Relaxed structures from a DFT study of these cases:
- a 2-atom Ta cluster on hydroxylated α-Al2O3(0001), with 15.3 bridging OH per nm²
- a single Ta adatom on hydroxylated α-Al2O3(0001), with 15.3 bridging OH per nm²
- a 3-atom Ta cluster on hydroxylated α-Al2O3(0001), with 15.3 bridging OH per nm²
- a 4-atom Ta cluster on hydroxylated α-Al2O3(0001), with 15.3 bridging OH per nm²
- a 5-atom Ta cluster on hydroxylated α-Al2O3(0001), with 15.3 bridging OH per nm²
- a 6-atom Ta cluster on hydroxylated α-Al2O3(0001), with 15.3 bridging OH per nm²

They can include metastable forms and reference structures, such as a clean host or a free molecule. Learned potentials proposed many of the starting structures, and made any amorphous part.

A slab (Al49H21O84Ta5, net moment 1 μB), relaxed in PBEsol with the first 35 atoms held:
159
Lattice="12.5758 0 0 -6.2879 10.891 0 0 0 26" pbc="T T F"
Al 0.001 0 2
Al 8.085 1.556 2
Al 3.594 3.112 2
Al -0.897 4.668 2
Al 7.187 6.224 2
Al 2.696 7.78 2
Al -1.796 9.336 2
O 11.002 0.59 2.137
O 1.299 1.069 2.137
O 3.871 1.453 2.137
O 6.511 2.146 2.137
O 9.383 2.625 2.137
O -0.621 3.009 2.137
O 2.019 3.702 2.137
O 4.892 4.181 2.137
O 7.464 4.565 2.137
O -2.472 5.258 2.137
O 0.401 5.737 2.137
O 2.972 6.121 2.137
O 5.612 6.814 2.137
O -4.091 7.293 2.137
O -1.519 7.677 2.137
O 1.121 8.369 2.137
O 3.994 8.848 2.137
O 6.565 9.233 2.137
O -3.37 9.925 2.137
O -0.498 10.404 2.137
O 2.074 10.788 2.137
Al 5.39 1.038 3.002
Al 0.899 2.594 3.002
Al 8.984 4.149 3.002
Al 4.492 5.705 3.002
Al 0.001 7.261 3.002
Al -4.49 8.817 3.002
Al 3.594 10.373 3.002
Al 2.695 0.521 3.294
Al 10.779 2.073 3.289
Al 6.287 3.63 3.295
Al 1.8 5.186 3.293
Al -2.693 6.743 3.291
Al 5.389 8.298 3.292
Al 0.901 9.855 3.293
O 4.273 0.067 4.297
O 6.783 0.558 4.291
O 9.595 0.934 4.28
O -0.217 1.625 4.278
O 2.301 2.113 4.287
O 5.107 2.487 4.297
O 7.865 3.18 4.292
O 10.378 3.67 4.284
O 0.621 4.044 4.283
O 3.38 4.734 4.293
O 5.889 5.224 4.294
O 8.703 5.605 4.293
O -1.116 6.292 4.294
O 1.399 6.779 4.288
O 4.214 7.152 4.291
O 6.972 7.843 4.286
O -3.091 8.34 4.296
O -0.282 8.712 4.294
O 2.474 9.402 4.285
O 4.989 9.891 4.274
O -4.767 10.265 4.292
Al 12.566 -0.001 5.158
Al 8.086 1.552 5.171
Al 3.594 3.112 5.178
Al -0.89 4.66 5.156
Al 7.183 6.225 5.159
Al 2.698 7.779 5.165
Al -1.789 9.339 5.166
Al 5.391 1.044 5.631
Al 0.897 2.59 5.62
Al 8.975 4.138 5.618
Al 4.49 5.702 5.636
Al 0.01 7.256 5.624
Al -4.495 8.835 5.62
Al 3.587 10.375 5.618
O 8.361 0.129 6.473
O 11.185 0.482 6.452
O 1.1 0.95 6.451
O 3.868 1.657 6.51
O 6.696 2.042 6.494
O 9.197 2.519 6.479
O -0.628 3.231 6.464
O 2.212 3.585 6.477
O 4.71 4.07 6.501
O 7.467 4.803 6.482
O -2.284 5.135 6.478
O 0.216 5.621 6.481
O 2.971 6.34 6.489
O 5.804 6.706 6.51
O 8.303 7.213 6.493
O -1.522 7.895 6.493
O 1.306 8.257 6.483
O 3.794 8.734 6.461
O 6.545 9.435 6.457
O -3.158 9.807 6.526
O -0.679 10.306 6.505
Al -2.696 6.706 7.33
Al 2.643 0.522 7.399
Al 10.785 2.064 7.406
Al 6.295 3.637 7.429
Al 1.806 5.172 7.414
Al 5.347 8.31 7.406
Al 0.939 9.866 7.425
Al 12.538 0.007 7.744
Al -0.91 4.654 7.746
Al 7.183 6.246 7.746
Al 8.074 1.59 7.765
Al 3.562 3.117 7.781
Al 2.67 7.792 7.756
Al -1.761 9.356 7.754
H 7.467 8.57 8.539
O -4.752 10.363 8.502
H 4.851 0.726 8.639
O 9.621 1.092 8.575
O -0.422 1.545 8.617
O 2.398 1.973 8.595
O 5.121 2.635 8.611
O 10.51 3.56 8.622
O 0.634 4.186 8.581
O 8.748 5.821 8.593
O -1.222 6.231 8.643
H -0.348 6.713 8.598
O 1.515 6.662 8.629
O 4.214 7.324 8.623
O -0.213 8.891 8.584
O 2.308 9.335 8.642
O 5.099 9.778 8.577
O 6.951 0.455 8.654
H 0.355 2.152 8.653
O 7.676 3.125 8.654
H 8.459 3.725 8.688
O 3.165 4.655 8.664
O 6.068 5.132 8.673
H 3.92 5.288 8.715
O 6.811 7.822 8.686
H 3.11 9.916 8.652
O 4.145 0.021 8.756
O -2.702 8.162 8.827
H -1.968 7.485 9.075
H 7.366 0.136 9.474
H 9.859 1.23 9.503
H 2.464 1.709 9.546
H 5.25 2.872 9.543
H -1.715 3.267 9.479
H 0.826 4.35 9.514
H 6.506 4.789 9.473
H 8.793 6.196 9.506
H 1.876 6.386 9.487
H 4.345 7.697 9.52
H -0.12 9.098 9.53
H 5.422 9.568 9.521
H -4.643 10.411 9.508
Ta -2.419 10.732 10.914
Ta 7.012 8.058 10.979
Ta -3.123 8.456 10.972
Ta 5.703 9.72 11.976
Ta -4.599 10.407 12.098

A slab (Al49H21O84Ta5, net moment 1 μB), relaxed in rev-vdW-DF2 with the first 35 atoms held:
159
Lattice="12.5758 0 0 -6.2879 10.891 0 0 0 26" pbc="T T F"
Al 0.001 0 2
Al 8.085 1.556 2
Al 3.594 3.112 2
Al -0.897 4.668 2
Al 7.187 6.224 2
Al 2.696 7.78 2
Al -1.796 9.336 2
O 11.002 0.59 2.137
O 1.299 1.069 2.137
O 3.871 1.453 2.137
O 6.511 2.146 2.137
O 9.383 2.625 2.137
O -0.621 3.009 2.137
O 2.019 3.702 2.137
O 4.892 4.181 2.137
O 7.464 4.565 2.137
O -2.472 5.258 2.137
O 0.401 5.737 2.137
O 2.972 6.121 2.137
O 5.612 6.814 2.137
O -4.091 7.293 2.137
O -1.519 7.677 2.137
O 1.121 8.369 2.137
O 3.994 8.848 2.137
O 6.565 9.233 2.137
O -3.37 9.925 2.137
O -0.498 10.404 2.137
O 2.074 10.788 2.137
Al 5.39 1.038 3.002
Al 0.899 2.594 3.002
Al 8.984 4.149 3.002
Al 4.492 5.705 3.002
Al 0.001 7.261 3.002
Al -4.49 8.817 3.002
Al 3.594 10.373 3.002
Al 2.695 0.521 3.301
Al 10.779 2.073 3.297
Al 6.287 3.63 3.304
Al 1.8 5.186 3.301
Al -2.694 6.743 3.3
Al 5.389 8.298 3.3
Al 0.901 9.855 3.301
O 4.272 0.066 4.308
O 6.784 0.557 4.301
O 9.594 0.935 4.29
O -0.217 1.623 4.287
O 2.303 2.113 4.297
O 5.105 2.489 4.305
O 7.865 3.179 4.302
O 10.38 3.669 4.293
O 0.619 4.045 4.294
O 3.379 4.734 4.302
O 5.891 5.224 4.303
O 8.702 5.606 4.303
O -1.116 6.291 4.303
O 1.4 6.779 4.297
O 4.214 7.154 4.301
O 6.972 7.842 4.297
O -3.089 8.34 4.308
O -0.282 8.714 4.305
O 2.474 9.401 4.294
O 4.991 9.891 4.285
O -4.767 10.266 4.301
Al 12.567 0 5.17
Al 8.085 1.552 5.186
Al 3.593 3.114 5.191
Al -0.892 4.66 5.172
Al 7.183 6.224 5.175
Al 2.698 7.779 5.18
Al -1.789 9.339 5.182
Al 5.391 1.045 5.647
Al 0.897 2.592 5.635
Al 8.975 4.137 5.634
Al 0.01 7.256 5.641
Al -4.494 8.834 5.636
Al 3.587 10.375 5.635
Al 4.491 5.703 5.652
O 8.36 0.126 6.496
O 11.184 0.483 6.473
O 1.104 0.953 6.469
O 3.868 1.656 6.527
O 6.694 2.042 6.515
O 9.2 2.518 6.501
O -0.627 3.229 6.489
O 2.211 3.587 6.498
O 4.713 4.072 6.519
O 7.467 4.801 6.504
O -2.284 5.134 6.495
O 0.219 5.622 6.503
O 2.972 6.339 6.51
O 5.803 6.709 6.53
O 8.305 7.213 6.518
O -1.524 7.894 6.516
O 1.305 8.257 6.502
O 3.797 8.735 6.481
O 6.549 9.434 6.477
O -3.163 9.809 6.548
O -0.681 10.307 6.527
Al 2.647 0.526 7.424
Al 10.785 2.062 7.436
Al 1.808 5.173 7.443
Al -2.693 6.702 7.359
Al 5.351 8.311 7.43
Al 0.934 9.863 7.449
Al 6.295 3.637 7.456
Al 12.543 0.008 7.764
Al 8.073 1.588 7.791
Al 3.567 3.12 7.804
Al -0.908 4.653 7.774
Al 7.181 6.247 7.776
Al 2.671 7.792 7.781
Al -1.77 9.358 7.783
O -4.751 10.375 8.538
O 9.618 1.091 8.611
O -0.419 1.539 8.649
O 2.402 1.981 8.62
O 5.121 2.643 8.643
O 0.634 4.188 8.615
O 8.747 5.81 8.614
H -0.383 6.727 8.635
H 7.485 8.54 8.585
O -0.22 8.886 8.612
O 5.104 9.782 8.599
O 6.941 0.457 8.678
H 4.86 0.703 8.679
H 0.348 2.151 8.702
O 7.675 3.12 8.685
O 10.51 3.562 8.654
H 8.451 3.724 8.73
O 3.169 4.652 8.694
O 6.059 5.138 8.699
O -1.239 6.226 8.668
O 1.518 6.667 8.659
O 4.216 7.326 8.651
O 6.812 7.816 8.724
O 2.303 9.332 8.672
H 3.092 9.923 8.698
O 4.142 0.017 8.793
H 3.922 5.282 8.758
O -2.731 8.182 8.867
H -2.01 7.528 9.142
H 7.32 0.17 9.525
H 9.839 1.232 9.543
H -1.743 3.293 9.529
H 6.452 4.823 9.532
H 8.82 6.119 9.544
H 1.855 6.411 9.533
H 5.393 9.587 9.547
H -4.656 10.448 9.535
H 2.47 1.746 9.575
H 5.247 2.871 9.578
H 0.817 4.349 9.551
H 4.329 7.681 9.556
H -0.09 9.072 9.558
Ta -2.417 10.756 10.994
Ta 6.983 8.07 11.066
Ta -3.142 8.464 11.066
Ta 5.652 9.756 12.044
Ta -4.624 10.443 12.169

A slab (Al49H21O84Ta5, net moment 3 μB), relaxed in PBEsol with the first 35 atoms held:
159
Lattice="12.5758 0 0 -6.2879 10.891 0 0 0 26" pbc="T T F"
Al 0.001 0 2
Al 8.085 1.556 2
Al 3.594 3.112 2
Al -0.897 4.668 2
Al 7.187 6.224 2
Al 2.696 7.78 2
Al -1.796 9.336 2
O 11.002 0.59 2.137
O 1.299 1.069 2.137
O 3.871 1.453 2.137
O 6.511 2.146 2.137
O 9.383 2.625 2.137
O -0.621 3.009 2.137
O 2.019 3.702 2.137
O 4.892 4.181 2.137
O 7.464 4.565 2.137
O -2.472 5.258 2.137
O 0.401 5.737 2.137
O 2.972 6.121 2.137
O 5.612 6.814 2.137
O -4.091 7.293 2.137
O -1.519 7.677 2.137
O 1.121 8.369 2.137
O 3.994 8.848 2.137
O 6.565 9.233 2.137
O -3.37 9.925 2.137
O -0.498 10.404 2.137
O 2.074 10.788 2.137
Al 5.39 1.038 3.002
Al 0.899 2.594 3.002
Al 8.984 4.149 3.002
Al 4.492 5.705 3.002
Al 0.001 7.261 3.002
Al -4.49 8.817 3.002
Al 3.594 10.373 3.002
Al 2.696 0.519 3.288
Al 10.778 2.075 3.292
Al 6.291 3.632 3.293
Al 1.798 5.189 3.295
Al -2.695 6.742 3.293
Al 5.389 8.296 3.294
Al 0.9 9.853 3.294
O 4.279 0.068 4.285
O 6.789 0.558 4.288
O 9.599 0.932 4.288
O -0.219 1.625 4.286
O 2.296 2.115 4.289
O 5.111 2.49 4.283
O 7.868 3.181 4.289
O 10.382 3.668 4.29
O 0.613 4.043 4.296
O 3.375 4.736 4.292
O 5.891 5.228 4.292
O 8.704 5.599 4.287
O -1.113 6.29 4.295
O 1.397 6.777 4.294
O 4.21 7.155 4.291
O 6.97 7.846 4.288
O -3.094 8.334 4.281
O -0.279 8.71 4.289
O 2.475 9.4 4.292
O 4.984 9.891 4.284
O -4.774 10.273 4.285
Al 6.279 10.887 5.147
Al 8.088 1.558 5.167
Al 3.6 3.116 5.157
Al -0.906 4.669 5.172
Al 7.192 6.224 5.174
Al 2.697 7.777 5.174
Al -1.793 9.328 5.155
Al 5.407 1.034 5.614
Al 0.887 2.608 5.613
Al 8.98 4.157 5.627
Al 4.5 5.713 5.633
Al -0.003 7.253 5.636
Al -4.5 8.805 5.618
Al 3.582 10.368 5.63
O -3.173 9.822 6.446
O 8.352 0.121 6.483
O 11.185 0.49 6.482
O 1.096 0.986 6.48
O 3.883 1.679 6.464
O 6.696 2.038 6.481
O 9.186 2.518 6.478
O -0.629 3.213 6.505
O 2.21 3.577 6.496
O 4.72 4.071 6.481
O 7.467 4.795 6.486
O -2.285 5.146 6.492
O 0.224 5.608 6.499
O 2.977 6.341 6.489
O 5.799 6.712 6.503
O 8.302 7.184 6.482
O -1.525 7.898 6.487
O 1.3 8.248 6.496
O 3.801 8.741 6.491
O 6.549 9.459 6.46
O -0.683 10.299 6.491
Al 2.701 0.531 7.294
Al 10.728 2.06 7.407
Al 6.311 3.639 7.425
Al 1.82 5.173 7.412
Al 5.372 8.304 7.447
Al 0.905 9.848 7.434
Al -2.694 6.748 7.455
Al 12.558 0.005 7.72
Al 3.632 3.126 7.747
Al -1.794 9.35 7.738
Al 8.037 1.57 7.757
Al -0.918 4.681 7.755
Al 7.175 6.249 7.762
Al 2.659 7.789 7.767
H -4.56 9.441 8.52
O -4.696 10.43 8.515
O 4.052 0.019 8.64
O 6.901 0.442 8.637
O 9.58 1.079 8.594
O 5.153 2.625 8.582
O 10.514 3.543 8.622
O 0.636 4.09 8.624
O 6.034 5.112 8.643
O 8.71 5.775 8.627
O 1.528 6.622 8.64
O 4.193 7.333 8.645
O 6.809 7.815 8.589
O -2.977 8.279 8.591
O -0.276 8.868 8.604
O 5.142 9.802 8.624
H 4.824 0.643 8.692
O -0.439 1.515 8.72
O 2.531 1.954 8.675
H 0.099 2.345 8.674
O 7.677 3.109 8.654
H 8.447 3.725 8.672
O 3.176 4.633 8.651
H 3.934 5.264 8.718
O -1.312 6.197 8.66
H -0.571 6.845 8.714
O 2.266 9.322 8.661
H 3.036 9.94 8.684
H 1.739 2.506 8.855
H 7.265 0.161 9.493
H 9.729 1.316 9.523
H 5.264 2.816 9.525
H -1.794 3.339 9.535
H 0.752 4.381 9.547
H 6.42 4.804 9.479
H 8.882 6.067 9.536
H 1.931 6.346 9.48
H 4.305 7.691 9.542
H -0.168 9.101 9.539
H 6.74 7.946 9.564
H -2.909 8.222 9.568
H 5.431 9.717 9.577
Ta 2.488 0.323 10.43
Ta 0.09 0.981 11.118
Ta -5.328 9.713 12.069
Ta -2.876 10.048 12.554
Ta 1.905 1.169 12.893

A slab (Al49H21O84Ta5, net moment 3 μB), relaxed in rev-vdW-DF2 with the first 35 atoms held:
159
Lattice="12.5758 0 0 -6.2879 10.891 0 0 0 26" pbc="T T F"
Al 0.001 0 2
Al 8.085 1.556 2
Al 3.594 3.112 2
Al -0.897 4.668 2
Al 7.187 6.224 2
Al 2.696 7.78 2
Al -1.796 9.336 2
O 11.002 0.59 2.137
O 1.299 1.069 2.137
O 3.871 1.453 2.137
O 6.511 2.146 2.137
O 9.383 2.625 2.137
O -0.621 3.009 2.137
O 2.019 3.702 2.137
O 4.892 4.181 2.137
O 7.464 4.565 2.137
O -2.472 5.258 2.137
O 0.401 5.737 2.137
O 2.972 6.121 2.137
O 5.612 6.814 2.137
O -4.091 7.293 2.137
O -1.519 7.677 2.137
O 1.121 8.369 2.137
O 3.994 8.848 2.137
O 6.565 9.233 2.137
O -3.37 9.925 2.137
O -0.498 10.404 2.137
O 2.074 10.788 2.137
Al 5.39 1.038 3.002
Al 0.899 2.594 3.002
Al 8.984 4.149 3.002
Al 4.492 5.705 3.002
Al 0.001 7.261 3.002
Al -4.49 8.817 3.002
Al 3.594 10.373 3.002
Al 2.697 0.519 3.296
Al 10.778 2.075 3.3
Al 6.291 3.632 3.302
Al 1.798 5.189 3.303
Al -2.695 6.742 3.301
Al 5.389 8.296 3.301
Al 0.9 9.853 3.302
O 4.278 0.067 4.296
O 6.791 0.557 4.298
O 9.598 0.933 4.298
O -0.219 1.625 4.295
O 2.298 2.114 4.298
O 5.11 2.491 4.293
O 7.867 3.18 4.299
O 10.384 3.667 4.3
O 0.613 4.045 4.306
O 3.375 4.735 4.302
O 5.893 5.228 4.302
O 8.702 5.601 4.297
O -1.114 6.289 4.305
O 1.399 6.777 4.304
O 4.21 7.157 4.301
O 6.969 7.845 4.299
O -3.093 8.334 4.291
O -0.28 8.711 4.299
O 2.475 9.399 4.302
O 4.986 9.891 4.293
O -4.775 10.274 4.294
Al 8.089 1.558 5.182
Al 3.6 3.116 5.172
Al -0.906 4.669 5.186
Al 7.192 6.224 5.188
Al 2.696 7.777 5.188
Al -1.793 9.328 5.17
Al 6.279 10.887 5.161
Al 5.407 1.034 5.631
Al 0.888 2.609 5.63
Al 8.98 4.156 5.643
Al 4.5 5.713 5.649
Al -4.5 8.806 5.633
Al 3.582 10.368 5.647
Al -0.003 7.253 5.653
O 8.351 0.118 6.506
O 11.184 0.49 6.501
O 1.099 0.986 6.5
O 3.882 1.677 6.486
O 6.695 2.04 6.502
O 9.188 2.518 6.498
O -0.629 3.212 6.527
O 2.208 3.579 6.516
O 4.722 4.072 6.502
O 7.466 4.794 6.508
O -2.286 5.148 6.51
O 0.225 5.61 6.52
O 2.976 6.34 6.51
O 5.798 6.713 6.521
O 8.302 7.185 6.504
O -1.525 7.896 6.509
O 1.3 8.25 6.515
O 3.803 8.741 6.51
O 6.551 9.457 6.482
O -3.176 9.822 6.467
O -0.681 10.299 6.511
Al 2.701 0.53 7.322
Al 10.73 2.059 7.434
Al 1.821 5.175 7.44
Al 6.311 3.639 7.453
Al -2.694 6.747 7.478
Al 5.373 8.303 7.47
Al 0.905 9.848 7.462
Al 12.559 0.005 7.745
Al 8.038 1.57 7.784
Al 3.633 3.126 7.773
Al -0.918 4.681 7.78
Al 7.175 6.249 7.787
Al 2.661 7.789 7.792
Al -1.794 9.35 7.765
O 9.581 1.081 8.626
O 5.151 2.63 8.616
O 10.512 3.547 8.649
O 6.81 7.815 8.622
O -2.974 8.28 8.625
O -0.277 8.871 8.636
H -4.564 9.45 8.563
O 5.141 9.804 8.649
O -4.701 10.436 8.555
O 4.054 0.019 8.667
O 6.898 0.446 8.665
H 4.825 0.638 8.724
O -0.437 1.51 8.747
O 2.526 1.961 8.704
H 0.107 2.329 8.715
O 7.678 3.107 8.684
H 8.444 3.723 8.715
O 0.634 4.102 8.659
O 3.177 4.632 8.68
O 6.03 5.119 8.671
O 8.711 5.777 8.655
O -1.312 6.197 8.691
O 1.525 6.63 8.667
O 4.195 7.333 8.672
O 2.269 9.32 8.691
H 3.034 9.937 8.729
H 3.93 5.262 8.761
H -0.571 6.84 8.755
H 1.74 2.518 8.879
H 7.221 0.195 9.546
H 6.375 4.838 9.534
H 1.885 6.38 9.534
H 9.723 1.298 9.56
H 5.261 2.808 9.562
H -1.832 3.367 9.576
H 0.745 4.388 9.585
H 8.882 6.044 9.572
H 4.298 7.664 9.581
H 6.718 7.91 9.597
H -2.896 8.205 9.599
H -0.162 9.083 9.575
H 5.4 9.719 9.605
Ta 2.485 0.339 10.494
Ta 0.081 0.998 11.204
Ta -5.322 9.715 12.144
Ta -2.849 10.049 12.61
Ta 1.923 1.182 12.971

A slab (Al49H21O84Ta6), relaxed in r2SCAN+rVV10 with the first 35 atoms held:
160
Lattice="12.5758 0 0 -6.2879 10.891 0 0 0 26" pbc="T T F"
Al 0.001 0 2
Al 8.085 1.556 2
Al 3.594 3.112 2
Al -0.897 4.668 2
Al 7.187 6.224 2
Al 2.696 7.78 2
Al -1.796 9.336 2
O 11.002 0.59 2.137
O 1.299 1.069 2.137
O 3.871 1.453 2.137
O 6.511 2.146 2.137
O 9.383 2.625 2.137
O -0.621 3.009 2.137
O 2.019 3.702 2.137
O 4.892 4.181 2.137
O 7.464 4.565 2.137
O -2.472 5.258 2.137
O 0.401 5.737 2.137
O 2.972 6.121 2.137
O 5.612 6.814 2.137
O -4.091 7.293 2.137
O -1.519 7.677 2.137
O 1.121 8.369 2.137
O 3.994 8.848 2.137
O 6.565 9.233 2.137
O -3.37 9.925 2.137
O -0.498 10.404 2.137
O 2.074 10.788 2.137
Al 5.39 1.038 3.002
Al 0.899 2.594 3.002
Al 8.984 4.149 3.002
Al 4.492 5.705 3.002
Al 0.001 7.261 3.002
Al -4.49 8.817 3.002
Al 3.594 10.373 3.002
Al 2.697 0.518 3.284
Al 10.782 2.073 3.279
Al 6.286 3.631 3.28
Al 1.801 5.188 3.28
Al -2.694 6.746 3.28
Al 5.389 8.298 3.284
Al 0.899 9.852 3.283
O 4.276 0.062 4.283
O 6.785 0.56 4.274
O 9.603 0.938 4.28
O -0.211 1.616 4.284
O 2.296 2.108 4.28
O 5.105 2.486 4.279
O 7.865 3.18 4.271
O 10.381 3.678 4.278
O 0.614 4.041 4.273
O 3.379 4.732 4.273
O 5.893 5.226 4.277
O 8.697 5.6 4.288
O -1.119 6.291 4.272
O 1.4 6.785 4.274
O 4.209 7.156 4.278
O 6.971 7.847 4.282
O -3.09 8.336 4.283
O -0.286 8.71 4.283
O 2.483 9.399 4.277
O 4.994 9.897 4.283
O -4.772 10.269 4.287
Al 8.078 1.556 5.132
Al -0.89 4.674 5.125
Al 3.594 3.11 5.151
Al 7.176 6.227 5.157
Al 2.699 7.777 5.16
Al -1.796 9.335 5.163
Al -6.28 10.884 5.163
Al 5.384 1.03 5.621
Al 0.906 2.585 5.613
Al 8.974 4.171 5.6
Al 4.487 5.706 5.613
Al 0.008 7.271 5.607
Al -4.492 8.816 5.621
Al 3.593 10.361 5.614
O 8.35 0.118 6.43
O 9.173 2.546 6.439
O -0.637 3.206 6.448
O 2.213 3.586 6.444
O 0.215 5.63 6.436
O 11.213 0.485 6.471
O 1.102 0.97 6.511
O 3.868 1.668 6.473
O 6.693 2.04 6.475
O 4.702 4.069 6.452
O 7.462 4.766 6.483
O -2.272 5.157 6.484
O 2.973 6.344 6.459
O 5.803 6.693 6.465
O 8.299 7.174 6.465
O -1.51 7.881 6.486
O 1.31 8.258 6.465
O 3.817 8.739 6.467
O 6.567 9.455 6.475
O -3.179 9.804 6.474
O -0.681 10.29 6.472
Al 10.732 2.067 7.289
Al 2.709 0.505 7.417
Al 6.247 3.621 7.383
Al 1.819 5.179 7.399
Al -2.707 6.748 7.389
Al 5.398 8.286 7.409
Al 0.909 9.844 7.412
Al 8.077 1.532 7.69
Al 3.559 3.123 7.723
Al -0.86 4.693 7.666
Al 7.174 6.228 7.735
Al 2.681 7.791 7.741
Al -1.804 9.347 7.745
Al 12.564 0.006 7.759
O 9.656 1.112 8.44
O 0.653 4.189 8.475
O 6.953 0.448 8.596
O 2.428 1.996 8.598
O 5.102 2.662 8.585
O -1.97 3.56 8.607
H 8.338 3.777 8.588
O 3.184 4.649 8.605
O 6.055 5.089 8.593
H 3.927 5.272 8.648
O 8.743 5.734 8.56
O 1.526 6.664 8.567
H -0.437 6.823 8.578
O 4.224 7.314 8.565
O 6.77 7.745 8.624
O -2.939 8.196 8.59
O -0.266 8.879 8.587
O 2.281 9.317 8.615
O 5.134 9.78 8.601
O -4.755 10.414 8.58
O -2.22 10.863 8.638
H 4.814 0.592 8.702
H 0.46 2.087 8.741
O 7.69 3.051 8.691
O -1.196 6.206 8.708
H 7.512 8.37 8.668
H 3.024 9.94 8.673
O -0.344 1.526 8.839
H -1.264 3.116 9.187
H 9.745 1.284 9.423
H 7.303 0.309 9.494
H 2.702 1.812 9.5
H 5.184 2.983 9.492
H 0.676 4.365 9.452
H 6.298 4.885 9.508
H 8.862 5.927 9.51
H 1.666 6.386 9.481
H 4.386 7.49 9.492
H -2.708 7.968 9.502
H -0.098 9.143 9.494
H 5.372 9.561 9.505
H -4.55 10.589 9.499
Ta 10.118 3.779 10.758
Ta 7.674 2.832 11.004
Ta -1.179 6.049 11.004
Ta -0.845 1.886 11.171
Ta 9.315 1.419 11.822
Ta -0.046 4.215 11.871

A slab (Al49H21O84Ta6), relaxed in r2SCAN+rVV10 with the first 35 atoms held:
160
Lattice="12.5758 0 0 -6.2879 10.891 0 0 0 26" pbc="T T F"
Al 0.001 0 2
Al 8.085 1.556 2
Al 3.594 3.112 2
Al -0.897 4.668 2
Al 7.187 6.224 2
Al 2.696 7.78 2
Al -1.796 9.336 2
O 11.002 0.59 2.137
O 1.299 1.069 2.137
O 3.871 1.453 2.137
O 6.511 2.146 2.137
O 9.383 2.625 2.137
O -0.621 3.009 2.137
O 2.019 3.702 2.137
O 4.892 4.181 2.137
O 7.464 4.565 2.137
O -2.472 5.258 2.137
O 0.401 5.737 2.137
O 2.972 6.121 2.137
O 5.612 6.814 2.137
O -4.091 7.293 2.137
O -1.519 7.677 2.137
O 1.121 8.369 2.137
O 3.994 8.848 2.137
O 6.565 9.233 2.137
O -3.37 9.925 2.137
O -0.498 10.404 2.137
O 2.074 10.788 2.137
Al 5.39 1.038 3.002
Al 0.899 2.594 3.002
Al 8.984 4.149 3.002
Al 4.492 5.705 3.002
Al 0.001 7.261 3.002
Al -4.49 8.817 3.002
Al 3.594 10.373 3.002
Al 2.699 0.518 3.283
Al 10.781 2.074 3.276
Al 6.287 3.631 3.28
Al 1.8 5.188 3.283
Al -2.693 6.747 3.279
Al 5.388 8.297 3.279
Al 0.898 9.852 3.285
O 4.279 0.066 4.284
O 6.784 0.563 4.281
O 9.601 0.939 4.283
O -0.208 1.619 4.281
O 2.3 2.111 4.285
O 5.109 2.487 4.286
O 7.865 3.175 4.268
O 10.386 3.673 4.279
O 0.617 4.042 4.284
O 3.376 4.729 4.279
O 5.887 5.226 4.269
O 8.699 5.598 4.281
O -1.114 6.289 4.281
O 1.397 6.782 4.281
O 4.204 7.154 4.274
O 6.967 7.847 4.268
O -3.087 8.339 4.276
O -0.285 8.711 4.284
O 2.48 9.4 4.277
O 4.991 9.896 4.275
O -4.77 10.269 4.281
Al 8.076 1.557 5.142
Al -0.891 4.671 5.141
Al 7.17 6.229 5.145
Al -6.28 10.881 5.147
Al 3.599 3.111 5.159
Al 2.697 7.777 5.159
Al -1.794 9.337 5.166
Al 5.391 1.034 5.628
Al 0.917 2.582 5.616
Al 8.968 4.181 5.593
Al 4.484 5.706 5.611
Al 0.006 7.268 5.617
Al -4.49 8.815 5.611
Al 3.588 10.357 5.609
O 8.353 0.13 6.438
O 11.223 0.485 6.441
O 9.168 2.562 6.438
O 7.439 4.76 6.446
O 8.289 7.173 6.421
O 1.112 0.963 6.503
O 3.874 1.673 6.481
O 6.7 2.046 6.505
O -0.617 3.2 6.47
O 2.209 3.585 6.469
O 4.699 4.073 6.463
O -2.254 5.131 6.479
O 0.218 5.63 6.475
O 2.972 6.345 6.463
O 5.794 6.692 6.454
O -1.515 7.879 6.483
O 1.308 8.261 6.47
O 3.812 8.736 6.458
O 6.562 9.448 6.456
O -3.173 9.806 6.459
O -0.678 10.295 6.481
Al 10.72 2.054 7.217
Al 2.717 0.495 7.406
Al 6.253 3.638 7.394
Al 1.831 5.192 7.412
Al -2.727 6.74 7.369
Al 5.395 8.273 7.408
Al 0.906 9.857 7.416
Al 8.09 1.563 7.727
Al 3.566 3.122 7.734
Al -0.862 4.698 7.709
Al 7.176 6.227 7.711
Al 2.682 7.806 7.735
Al 6.291 10.859 7.73
Al -1.815 9.33 7.757
O 9.691 1.121 8.414
O 8.741 5.698 8.439
O 0.669 4.228 8.543
O -4.735 10.389 8.548
O 6.976 0.465 8.628
O 2.435 1.987 8.621
O 5.116 2.671 8.598
H 8.378 3.857 8.584
O 3.193 4.652 8.621
O 6.069 5.093 8.602
O 1.54 6.681 8.593
O 4.219 7.312 8.567
O 6.768 7.738 8.6
O -2.977 8.193 8.55
O -0.267 8.881 8.588
O 2.285 9.331 8.613
O 5.123 9.772 8.553
H 3.03 9.954 8.649
O -2.214 10.862 8.635
H 4.831 0.578 8.695
O 7.762 3.101 8.741
O -1.806 3.465 8.695
H 3.946 5.265 8.663
O -1.294 6.208 8.724
H -0.538 6.834 8.661
H 7.504 8.368 8.653
H 0.613 1.909 8.804
O -0.256 1.438 8.871
H -1.062 2.857 8.988
H 9.847 1.22 9.405
H 8.907 5.801 9.434
H 7.341 0.261 9.502
H 2.774 1.728 9.484
H 5.2 3.009 9.494
H 0.767 4.347 9.495
H 6.418 4.947 9.499
H 1.813 6.426 9.479
H 4.417 7.509 9.483
H -2.967 7.927 9.488
H -0.118 9.113 9.506
H 5.185 9.695 9.511
H -4.568 10.521 9.484
Ta -2.042 3.6 10.857
Ta 8.101 3.095 11.027
Ta -1.647 6.17 11.035
Ta -0.663 1.379 11.153
Ta 9.696 1.235 11.834
Ta 8.835 5.455 11.792
